Relaxed point defects in BiTaO4 (P-1)

Each is one defect in a periodic cell, named by the atoms that it adds and removes. Nearby atoms may have rearranged, and its site needn't be the most stable one. Unless it was free, the lattice is the bulk crystal's, which may come from another functional.

Bi in place of one O atom (Bi13O47Ta12, charge +4, atomic moments summing to 0.8 μB), loosely relaxed in r2SCAN:
72
Lattice="-5.6038 -1.6918 7.6245 -6.0509 7.6861 -0.0129 -5.1166 -5.9762 -7.5901" pbc="T T T"
O -9.126 -0.65 -7.153
O -5.434 -5.155 -6.495
Ta -6.845 -3.878 -6.022
O -8.512 -2.919 -5.516
Ta -9.626 -1.338 -5.264
O -10.872 0.284 -5.006
O -8.177 -0.102 -4.758
Bi -10.361 2.298 -4.339
O -6.396 -4.329 -4.115
O -9.934 -1.839 -3.433
O -4.246 -1.742 -3.386
Bi -6.603 -0.554 -3.099
Bi -12.312 -0.589 -2.908
O -8.303 -5.701 -2.696
O -8.755 2.016 -2.733
O -11.534 1.434 -2.526
O -5.998 1.451 -2.524
Ta -7.205 3.08 -2.334
Ta -6.752 -4.671 -2.155
O -7.67 -2.96 -2.073
O -8.189 4.768 -2.053
O -5.01 -3.791 -1.616
O -10.663 -3.708 -1.609
Ta -9.332 -2.153 -1.579
O -5.499 3.935 -1.605
Ta -3.898 -2.267 -1.42
O -8.291 -0.469 -1.432
O -2.706 -0.455 -1.337
O -13.932 -0.386 -1.249
O -10.89 -0.904 -1.119
O -5.287 -0.873 -1.072
Bi -9.497 -6.417 -0.959
Bi -4.248 1.135 -0.873
Bi -9.713 1.149 -0.82
O -7.685 2.561 -0.423
O -7.193 -5.178 -0.315
Bi -11.819 -2.787 0.083
O -9.372 -2.532 0.37
O -9.559 5.216 0.429
Bi -6.907 -1.039 0.922
Bi -7.439 6.51 0.861
Bi -13.443 -0.43 1.085
O -5.925 0.977 1.101
O -11.564 1.081 1.135
O -2.944 0.508 1.335
O -8.531 0.559 1.298
Ta -7.363 2.359 1.45
O -5.733 -3.555 1.625
Ta -12.753 2.596 1.583
O -6.187 3.845 1.607
O -11.216 -4.045 1.827
O -8.506 -4.666 2.073
O -9.055 3.091 2.072
Ta -9.514 -2.999 2.427
Ta -9.986 4.806 2.37
O -10.856 -1.483 2.527
O -5.19 -1.273 2.506
O -8.057 -1.836 2.763
O -8.52 5.909 2.799
Bi -10.142 0.557 2.875
Bi -4.506 0.723 2.951
O -6.945 1.815 3.407
O -12.471 1.889 3.432
O -10.301 4.279 4.212
Bi -6.792 -2.362 4.719
O -8.785 0.266 4.881
O -6.039 -0.273 5.114
Ta -7.26 1.298 5.173
O -8.186 3.041 5.682
Ta -10.012 3.755 6.103
O -11.396 5.122 6.505
O -7.536 0.987 7.312

Bi in place of one O atom (Bi13O47Ta12, charge -2, atomic moments summing to 0.8 μB), loosely relaxed in r2SCAN:
72
Lattice="-5.6038 -1.6918 7.6245 -6.0509 7.6861 -0.0129 -5.1166 -5.9762 -7.5901" pbc="T T T"
O -8.995 -0.816 -7.297
O -5.429 -5.034 -6.623
Ta -6.792 -3.678 -6.12
O -8.542 -2.956 -5.572
Ta -9.587 -1.287 -5.515
O -10.739 0.337 -5.282
O -8.011 -0.228 -4.861
Bi -10.12 2.312 -4.504
O -6.318 -4.293 -4.23
O -10.004 -1.633 -3.61
O -4.374 -1.673 -3.211
Bi -12.399 -0.553 -3.091
Bi -6.663 -0.622 -3.013
O -8.165 -5.773 -2.663
O -7.794 -2.826 -2.746
O -11.521 1.438 -2.74
O -8.765 1.897 -2.734
O -5.959 1.393 -2.395
Ta -6.81 -4.541 -2.307
Ta -7.24 2.97 -2.277
O -8.262 4.654 -2.035
Ta -9.47 -1.976 -1.852
O -5.005 -3.801 -1.667
O -10.933 -3.295 -1.722
O -5.578 3.857 -1.549
O -13.825 -0.692 -1.435
O -8.2 -0.558 -1.369
Ta -3.86 -2.314 -1.345
O -2.701 -0.558 -1.175
O -10.783 -0.711 -1.073
O -5.266 -0.908 -0.905
Bi -4.206 1.126 -0.774
Bi -10.331 1.418 -0.767
Bi -9.234 -6.626 -0.732
O -12.504 2.006 -0.493
O -7.696 2.542 -0.338
Bi -8.408 -3.694 0.014
O -9.583 5.088 0.486
Bi -6.98 -1.065 0.801
Bi -7.447 6.592 0.847
Bi -12.531 -1.163 0.928
O -5.737 1.105 1.05
O -14.011 0.461 1.341
O -2.911 0.577 1.288
O -11.38 0.798 1.318
O -8.469 0.607 1.496
Ta -7.323 2.301 1.503
Ta -12.907 2.191 1.602
O -6.156 3.865 1.565
O -11.246 -3.869 1.768
O -11.601 3.617 1.758
O -8.848 3.194 2.302
O -5.256 -1.326 2.445
Ta -10.135 4.688 2.387
Ta -9.546 -3.172 2.592
O -10.689 -1.451 2.564
O -8.522 -4.866 2.708
O -8.071 -2.013 2.7
Bi -4.482 0.665 2.928
O -8.63 5.968 2.863
Bi -10.015 0.56 3.091
O -6.711 1.713 3.41
O -12.415 1.668 3.515
O -10.533 4.345 4.236
Bi -6.887 -1.941 4.756
O -8.378 -0.137 4.786
O -8.597 2.671 5.244
O -5.785 -0.113 5.303
Ta -7.148 1.431 5.299
Ta -10.092 3.699 6.044
O -11.477 4.977 6.615
O -7.613 0.958 7.222

Bi in place of one Ta atom (Bi13O48Ta11, charge -2), loosely relaxed in r2SCAN:
72
Lattice="-5.6038 -1.6918 7.6245 -6.0509 7.6861 -0.0129 -5.1166 -5.9762 -7.5901" pbc="T T T"
O -9.101 -0.833 -7.198
O -5.425 -5.02 -6.498
Ta -6.81 -3.66 -6.129
O -8.534 -2.964 -5.502
Ta -9.552 -1.275 -5.27
O -10.759 0.314 -5.104
O -8.034 -0.16 -4.872
Bi -10.086 2.331 -4.695
O -6.365 -4.195 -4.135
O -4.621 -1.634 -3.574
O -9.791 -1.719 -3.405
Bi -12.309 -0.756 -2.983
Bi -6.689 -0.652 -2.893
O -8.27 -5.796 -2.745
O -8.725 2.046 -2.743
O -5.91 1.368 -2.574
O -11.634 1.24 -2.539
Ta -7.103 3.031 -2.357
Ta -6.732 -4.686 -2.304
O -7.706 4.815 -2.203
O -7.694 -3.003 -2.047
O -10.602 -3.751 -1.653
O -5.302 3.706 -1.638
Bi -3.876 -2.428 -1.53
Ta -9.457 -2.246 -1.463
O -13.865 -0.534 -1.374
O -11.151 3.372 -1.383
O -8.285 -0.497 -1.281
O -2.582 -0.423 -1.254
O -10.887 -0.955 -1.053
O -5.399 -0.837 -1.017
Bi -9.937 1.22 -0.955
Bi -9.263 -6.573 -0.87
Bi -4.161 1.132 -0.929
O -7.636 2.61 -0.409
O -7.371 -5.175 -0.349
O -9.059 -2.553 0.387
O -9.469 5.222 0.598
Bi -7.036 -1.038 0.847
Bi -12.594 -1.089 0.876
Bi -7.58 6.563 0.877
O -11.504 1.001 0.981
O -5.905 0.976 1.102
O -14.105 0.535 1.361
O -2.913 0.527 1.404
O -8.475 0.572 1.38
Ta -12.916 2.322 1.489
Ta -7.319 2.335 1.466
O -11.329 -3.823 1.564
O -11.787 3.836 1.679
O -6.171 3.83 1.699
O -9.025 3.02 2.145
O -8.569 -4.661 2.202
Ta -9.605 -2.96 2.31
O -10.777 -1.291 2.311
Ta -10.081 4.711 2.36
O -5.213 -1.349 2.54
O -8.111 -1.896 2.809
Bi -10.09 0.667 2.943
O -8.55 5.805 2.902
Bi -4.506 0.668 2.97
O -12.408 1.648 3.356
O -6.871 1.788 3.445
O -10.415 4.189 4.224
Bi -6.685 -2.347 4.721
O -8.7 0.2 4.815
O -5.947 -0.267 5.155
Ta -7.165 1.308 5.273
O -8.219 2.967 5.552
Ta -9.962 3.645 6.135
O -11.353 5.007 6.551
O -7.681 0.816 7.211

Bi in place of one Ta atom (Bi13O48Ta11, charge -1, atomic moments summing to 0.9 μB), loosely relaxed in r2SCAN:
72
Lattice="-5.6038 -1.6918 7.6245 -6.0509 7.6861 -0.0129 -5.1166 -5.9762 -7.5901" pbc="T T T"
O -9.107 -0.836 -7.194
O -5.414 -5.021 -6.501
Ta -6.813 -3.662 -6.136
O -8.536 -2.963 -5.505
Ta -9.562 -1.287 -5.265
O -10.767 0.322 -5.096
O -8.043 -0.164 -4.865
Bi -10.071 2.34 -4.693
O -6.379 -4.206 -4.155
O -4.568 -1.727 -3.531
O -9.799 -1.729 -3.401
Bi -12.304 -0.722 -2.963
Bi -6.707 -0.641 -2.912
O -8.26 -5.772 -2.751
O -8.703 1.951 -2.763
O -11.625 1.279 -2.507
O -5.926 1.375 -2.541
Ta -7.14 3.005 -2.362
Ta -6.721 -4.674 -2.328
O -7.907 4.779 -2.204
O -7.685 -2.99 -2.041
O -5.382 3.773 -1.655
O -10.597 -3.763 -1.644
Bi -3.884 -2.351 -1.498
Ta -9.456 -2.261 -1.463
O -11.05 3.481 -1.503
O -13.872 -0.524 -1.371
O -8.277 -0.495 -1.288
O -2.628 -0.432 -1.301
O -10.87 -0.945 -1.057
O -5.394 -0.833 -1.018
Bi -9.261 -6.563 -0.87
Bi -9.877 1.182 -0.942
Bi -4.164 1.166 -0.922
O -7.283 -5.164 -0.369
O -7.656 2.595 -0.409
O -9.076 -2.538 0.407
O -9.449 5.204 0.57
Bi -12.592 -1.1 0.898
Bi -7.046 -1.056 0.874
Bi -7.541 6.561 0.903
O -11.495 0.973 1.023
O -5.912 0.965 1.096
O -14.099 0.533 1.349
O -2.906 0.525 1.386
O -8.486 0.558 1.385
Ta -12.896 2.318 1.479
Ta -7.317 2.33 1.466
O -11.326 -3.826 1.594
O -11.766 3.83 1.663
O -6.175 3.83 1.691
O -9.024 3.011 2.148
O -8.563 -4.664 2.156
Ta -9.601 -2.981 2.317
O -10.788 -1.326 2.393
Ta -10.071 4.695 2.367
O -5.215 -1.363 2.535
O -8.107 -1.909 2.824
O -8.542 5.804 2.877
Bi -10.089 0.665 2.953
Bi -4.499 0.659 2.957
O -12.433 1.687 3.383
O -6.868 1.784 3.44
O -10.411 4.204 4.216
Bi -6.677 -2.335 4.695
O -8.71 0.217 4.823
O -5.961 -0.28 5.15
Ta -7.168 1.317 5.267
O -8.225 2.972 5.549
Ta -9.961 3.662 6.145
O -11.353 5.028 6.549
O -7.679 0.82 7.208
